Relaxed structures: Fm-3m KCl(110) on P21/c Ca3WO6(010)

3 cells of KCl(110) on 2 of Ca3WO6(010), with [1-1-2] along [101]; the film is strained by +4.3% and +2.1% in the plane and −2.2% along its normal. The learned potential PET-MAD placed the film on the substrate, for up to three pairs of terminations. DFT then relaxed up to 6 Å on each side of the interface, with the rest of the substrate held and the rest of the film rigid, and the same atoms of each slab alone.

The interface (42 Ca, 27 Cl, 27 K, 84 O and 14 W atoms), relaxed in r2SCAN+rVV10:
194
Lattice="-0.049 7.967 0 -11.0363 0 0 0 0 51.84" pbc="T T F"
O -7.287 7.2 6.536
O -1.769 7.2 6.536
O -9.89 0.306 7.056
O -4.372 0.306 7.056
O -7.635 1.782 7.679
O -2.117 1.782 7.679
Ca -11.07 6.349 7.819
Ca -5.552 6.349 7.819
W -8.293 7.961 7.795
W -2.775 7.961 7.795
Ca -8.188 3.916 8.125
Ca -2.67 3.916 8.125
O -8.893 6.034 8.229
O -3.374 6.034 8.229
Ca -10.986 1.694 8.516
Ca -5.468 1.694 8.516
O -6.327 4.478 9.142
O -0.809 4.478 9.142
O -6.805 7.63 9.113
O -1.287 7.63 9.113
O -9.258 0.382 9.626
O -3.74 0.382 9.626
O -9.524 3.42 9.806
O -4.006 3.42 9.806
Ca -8.261 6.134 10.449
Ca -2.743 6.134 10.449
O -6.215 2.172 10.646
O -0.697 2.172 10.646
W -5.548 3.963 10.88
W -0.03 3.963 10.88
Ca -5.578 7.935 10.946
Ca -0.06 7.935 10.946
Ca -8.421 1.905 11.183
Ca -2.903 1.905 11.183
O -10.417 5.74 11.163
O -4.899 5.74 11.163
O -7.119 4.434 11.814
O -1.601 4.434 11.814
O -7.405 7.401 12.179
O -1.887 7.401 12.179
O -10.14 3.417 12.481
O -4.622 3.417 12.481
O -9.85 0.404 12.767
O -4.332 0.404 12.767
Ca -5.647 6.024 13.435
Ca -0.129 6.024 13.435
O -7.649 1.795 13.472
O -2.131 1.795 13.472
W -8.277 0 13.783
W -2.759 0 13.783
Ca -8.302 3.983 13.783
Ca -2.784 3.983 13.783
Ca -10.956 1.944 14.13
Ca -5.438 1.944 14.13
O -8.954 6.172 14.094
O -3.436 6.172 14.094
O -6.753 7.563 14.799
O -1.235 7.563 14.799
O -6.464 4.55 15.085
O -0.945 4.55 15.085
O -9.198 0.566 15.387
O -3.68 0.566 15.387
O -9.488 3.579 15.673
O -3.97 3.579 15.673
Ca -8.221 5.927 16.341
Ca -2.703 5.927 16.341
O -6.171 2.189 16.377
O -0.653 2.189 16.377
Ca -5.518 0 16.689
Ca 0 0 16.689
W -5.543 3.983 16.689
W -0.025 3.983 16.689
Ca -8.382 2.04 17.036
Ca -2.864 2.04 17.036
O -10.433 5.778 17
O -4.915 5.778 17
O -7.116 4.388 17.704
O -1.597 4.388 17.704
O -7.405 7.401 17.99
O -1.887 7.401 17.99
O -10.14 3.417 18.292
O -4.622 3.417 18.292
O -9.85 0.404 18.578
O -4.332 0.404 18.578
Ca -5.647 6.024 19.247
Ca -0.129 6.024 19.247
O -7.649 1.795 19.283
O -2.131 1.795 19.283
W -8.277 0 19.594
W -2.759 0 19.594
Ca -8.302 3.983 19.594
Ca -2.784 3.983 19.594
Ca -10.956 1.944 19.942
Ca -5.438 1.944 19.942
O -8.954 6.172 19.905
O -3.436 6.172 19.905
O -6.753 7.563 20.61
O -1.235 7.563 20.61
O -6.464 4.55 20.896
O -0.945 4.55 20.896
O -9.192 0.581 21.179
O -3.685 0.588 21.162
O -3.984 3.548 21.475
O -9.478 3.56 21.501
O -6.163 2.189 22.247
O -0.67 2.217 22.164
Ca -8.177 5.982 22.197
Ca -2.654 5.976 22.194
Ca -11.015 0.027 22.433
Ca -5.539 7.943 22.411
W -11.046 3.982 22.497
W -5.527 3.99 22.494
O -10.383 5.782 22.757
O -4.879 5.773 22.781
Ca -8.384 1.958 22.866
Ca -2.852 1.983 22.853
O -7.071 4.421 23.571
O -1.513 4.479 23.625
O -1.811 7.512 23.718
O -7.284 7.475 23.815
O -10.145 3.357 24.091
O -4.562 3.432 24.107
O -4.233 0.379 24.194
O -9.795 0.299 24.314
Ca -0.066 6.226 24.892
O -2.093 1.897 25.047
Ca -5.585 6.19 24.97
O -7.76 1.84 25.092
W -2.735 0.05 25.415
Ca -5.541 1.72 25.37
Ca -8.406 3.983 25.351
Ca -2.846 4.003 25.456
W -8.301 7.955 25.52
Ca -10.964 1.677 25.645
O -3.344 6.226 25.646
O -8.893 6.152 25.674
O -1.137 7.71 26.286
O -6.671 7.708 26.404
O -3.76 0.753 26.767
Cl -6.179 4.188 26.933
O -9.214 0.559 26.979
Cl -10.539 3.784 27.463
Cl -3.126 4.176 28.323
K -8.436 5.99 28.262
K -1.947 6.957 28.49
K -5.101 1.841 28.654
K -9.18 1.433 29.482
K -4.981 5.875 30.208
Cl -7.027 3.551 30.378
K -1.175 3.58 30.37
Cl -10.571 6.438 30.37
Cl -3.166 0.737 30.587
Cl -6.841 7.508 32.156
Cl -10.451 2.256 32.406
Cl -3.146 4.856 32.435
K -5.073 2.201 32.489
K -8.71 4.977 32.451
K -1.294 7.577 32.566
K -8.654 0.924 34.59
Cl -3.136 0.924 34.59
Cl -6.831 3.58 34.59
K -1.313 3.58 34.59
Cl -10.526 6.236 34.59
K -5.008 6.236 34.59
Cl -10.501 2.252 36.749
K -4.983 2.252 36.749
K -8.678 4.908 36.749
Cl -3.16 4.908 36.749
Cl -6.855 7.564 36.749
K -1.337 7.564 36.749
K -8.654 0.924 38.907
Cl -3.136 0.924 38.907
Cl -6.831 3.58 38.907
K -1.313 3.58 38.907
Cl -10.526 6.236 38.907
K -5.008 6.236 38.907
Cl -10.501 2.252 41.066
K -4.983 2.252 41.066
K -8.678 4.908 41.066
Cl -3.16 4.908 41.066
Cl -6.855 7.564 41.066
K -1.337 7.564 41.066
K -8.649 0.929 43.269
Cl -3.137 0.926 43.263
Cl -6.832 3.582 43.263
K -1.308 3.585 43.269
Cl -10.527 6.238 43.263
K -5.003 6.241 43.269
Cl -10.503 2.248 45.322
K -4.987 2.253 45.273
K -8.682 4.908 45.273
Cl -3.162 4.903 45.322
Cl -6.857 7.559 45.322
K -1.341 7.564 45.273

The strained slab of Fm-3m KCl(110) alone (27 Cl and 27 K atoms), relaxed in r2SCAN+rVV10:
54
Lattice="-0.049 7.967 0 -11.0363 0 0 0 0 30.24" pbc="T T F"
Cl -10.511 2.275 6.548
Cl -3.17 4.931 6.548
Cl -6.865 7.587 6.548
K -4.996 2.278 6.61
K -8.691 4.934 6.61
K -1.35 7.59 6.61
K -8.661 0.952 8.602
Cl -3.146 0.953 8.628
Cl -6.841 3.609 8.628
K -1.32 3.608 8.602
Cl -10.537 6.264 8.628
K -5.015 6.264 8.602
Cl -10.51 2.28 10.807
K -4.991 2.28 10.822
K -8.686 4.936 10.822
Cl -3.169 4.936 10.807
Cl -6.864 7.592 10.807
K -1.345 7.592 10.822
K -8.662 0.952 12.96
Cl -3.143 0.952 12.96
Cl -6.839 3.607 12.96
K -1.321 3.607 12.96
Cl -10.534 6.263 12.96
K -5.016 6.263 12.96
Cl -10.509 2.28 15.118
K -4.991 2.28 15.118
K -8.686 4.935 15.118
Cl -3.168 4.935 15.118
Cl -6.863 7.591 15.118
K -1.345 7.591 15.118
K -8.662 0.952 17.277
Cl -3.143 0.952 17.277
Cl -6.839 3.607 17.277
K -1.321 3.607 17.277
Cl -10.534 6.263 17.277
K -5.016 6.263 17.277
Cl -10.509 2.28 19.436
K -4.991 2.28 19.436
K -8.686 4.935 19.436
Cl -3.168 4.935 19.436
Cl -6.863 7.591 19.436
K -1.345 7.591 19.436
K -8.657 0.957 21.638
Cl -3.144 0.954 21.633
Cl -6.839 3.609 21.633
K -1.315 3.612 21.638
Cl -10.535 6.265 21.633
K -5.011 6.268 21.638
K -4.995 2.28 23.642
K -8.69 4.936 23.642
K -1.349 7.591 23.642
Cl -10.511 2.275 23.692
Cl -3.17 4.931 23.692
Cl -6.865 7.586 23.692

The interface (42 Ca, 27 Cl, 27 K, 84 O and 14 W atoms), relaxed in r2SCAN+rVV10:
194
Lattice="-0.049 7.967 0 -11.0363 0 0 0 0 51.84" pbc="T T F"
O -10.43 3.938 6.619
O -4.912 3.938 6.619
O -9.807 0.203 6.707
O -4.288 0.203 6.707
O -7.724 1.771 7.156
O -2.206 1.771 7.156
Ca -8.366 3.963 7.296
Ca -2.848 3.963 7.296
Ca -10.888 5.954 7.343
Ca -5.37 5.954 7.343
Ca -11.04 2.08 7.608
Ca -5.522 2.08 7.608
W -8.354 0.155 7.805
W -2.836 0.155 7.805
O -8.622 6.21 7.785
O -3.104 6.21 7.785
O -6.618 7.691 8.332
O -1.1 7.691 8.332
O -6.523 4.571 8.896
O -1.005 4.571 8.896
O -9.099 0.573 9.386
O -3.581 0.573 9.386
O -9.428 3.686 9.413
O -3.91 3.686 9.413
O -6.133 2.21 10.037
O -0.615 2.21 10.037
Ca -8.222 5.79 10.132
Ca -2.704 5.79 10.132
Ca -5.585 0.039 10.427
Ca -0.067 0.039 10.427
W -11.041 3.988 10.384
W -5.523 3.988 10.384
O -10.457 5.817 10.701
O -4.938 5.817 10.701
Ca -8.331 2.197 10.852
Ca -2.813 2.197 10.852
O -7.085 4.345 11.492
O -1.567 4.345 11.492
O -7.405 7.401 11.731
O -1.887 7.401 11.731
O -10.14 3.417 12.033
O -4.622 3.417 12.033
O -9.85 0.404 12.319
O -4.332 0.404 12.319
O -7.649 1.795 13.024
O -2.131 1.795 13.024
Ca -5.647 6.024 12.987
Ca -0.129 6.024 12.987
W -8.277 0 13.335
W -2.759 0 13.335
Ca -8.302 3.983 13.335
Ca -2.784 3.983 13.335
O -8.954 6.172 13.646
O -3.436 6.172 13.646
Ca -10.956 1.944 13.682
Ca -5.438 1.944 13.682
O -6.753 7.563 14.35
O -1.235 7.563 14.35
O -6.464 4.55 14.637
O -0.945 4.55 14.637
O -9.198 0.566 14.938
O -3.68 0.566 14.938
O -9.488 3.579 15.225
O -3.97 3.579 15.225
O -6.171 2.189 15.929
O -0.653 2.189 15.929
Ca -8.221 5.927 15.893
Ca -2.703 5.927 15.893
Ca -5.518 0 16.24
Ca 0 0 16.24
W -5.543 3.983 16.24
W -0.025 3.983 16.24
Ca -8.382 2.04 16.588
Ca -2.864 2.04 16.588
O -10.433 5.778 16.552
O -4.915 5.778 16.552
O -7.116 4.388 17.256
O -1.597 4.388 17.256
O -7.405 7.401 17.542
O -1.887 7.401 17.542
O -10.14 3.417 17.844
O -4.622 3.417 17.844
O -9.85 0.404 18.13
O -4.332 0.404 18.13
O -7.649 1.795 18.835
O -2.131 1.795 18.835
Ca -5.647 6.024 18.798
Ca -0.129 6.024 18.798
W -8.277 0 19.146
W -2.759 0 19.146
Ca -8.302 3.983 19.146
Ca -2.784 3.983 19.146
Ca -10.956 1.944 19.494
Ca -5.438 1.944 19.494
O -8.954 6.172 19.457
O -3.436 6.172 19.457
O -6.753 7.563 20.162
O -1.235 7.563 20.162
O -6.464 4.55 20.448
O -0.945 4.55 20.448
O -9.217 0.597 20.733
O -3.665 0.582 20.756
O -9.534 3.599 20.954
O -3.978 3.651 21.027
Ca -8.258 5.785 21.609
Ca -2.704 5.801 21.617
O -0.719 2.148 21.704
O -6.04 2.173 21.87
Ca -11.014 7.96 22.047
W -0.059 3.922 22.073
W -5.518 4.074 22.124
Ca -5.495 7.939 22.075
Ca -8.303 2.176 22.227
Ca -2.922 2.187 22.427
O -10.421 5.725 22.43
O -4.913 5.816 22.354
O -7.182 4.293 23.04
O -7.586 7.491 23.024
O -1.635 4.313 23.068
O -1.848 7.242 23.26
O -10.122 3.236 23.507
O -4.518 3.557 23.671
O -4.282 0.498 24.028
O -10.029 0.232 24.206
O -8.033 1.801 24.527
W -8.241 7.888 24.642
O -2.24 1.762 24.739
Ca -11.011 6.05 24.671
W -2.694 7.838 24.73
Ca -5.811 2.128 24.923
Ca -8.488 3.998 24.992
Ca -2.559 4.051 25.203
O -8.752 6.231 25.326
Ca -0.061 1.98 25.415
O -3.512 6.33 25.456
Ca -5.751 5.814 25.644
O -6.712 7.943 25.672
O -0.392 4.219 25.832
O -6.556 3.856 26.024
O -1.328 7.696 25.959
Cl -9.567 1.225 27.658
Cl -2.898 3.343 27.924
K -0.758 5.846 27.945
K -4.235 0.654 28.175
K -7.603 3.611 28.334
Cl -5.945 6.194 28.387
K -0.566 2.155 29.944
Cl -9.801 4.834 30.149
K -8.05 7.544 30.051
Cl -2.346 7.413 30.174
Cl -6.001 2.045 30.316
K -4.207 4.74 30.315
Cl -9.772 0.844 32.257
Cl -2.321 3.42 32.317
K -7.933 3.462 32.345
Cl -6.131 6.106 32.346
K -0.539 6.121 32.341
K -4.179 0.745 32.368
Cl -6.055 2.12 34.481
K -0.537 2.12 34.481
Cl -9.75 4.775 34.481
K -4.232 4.775 34.481
K -7.927 7.431 34.481
Cl -2.409 7.431 34.481
Cl -9.726 0.792 36.64
K -4.208 0.792 36.64
K -7.903 3.447 36.64
Cl -2.385 3.447 36.64
Cl -6.08 6.103 36.64
K -0.562 6.103 36.64
Cl -6.055 2.12 38.799
K -0.537 2.12 38.799
Cl -9.75 4.775 38.799
K -4.232 4.775 38.799
K -7.927 7.431 38.799
Cl -2.409 7.431 38.799
Cl -9.726 0.792 40.957
K -4.208 0.792 40.957
K -7.903 3.447 40.957
Cl -2.385 3.447 40.957
Cl -6.08 6.103 40.957
K -0.562 6.103 40.957
Cl -6.056 2.121 43.154
K -0.532 2.124 43.16
Cl -9.751 4.777 43.154
K -4.227 4.78 43.16
K -7.922 7.436 43.16
Cl -2.41 7.433 43.154
Cl -9.727 0.787 45.213
K -4.212 0.792 45.164
K -7.907 3.448 45.164
Cl -2.386 3.443 45.213
Cl -6.081 6.098 45.213
K -0.566 6.103 45.164
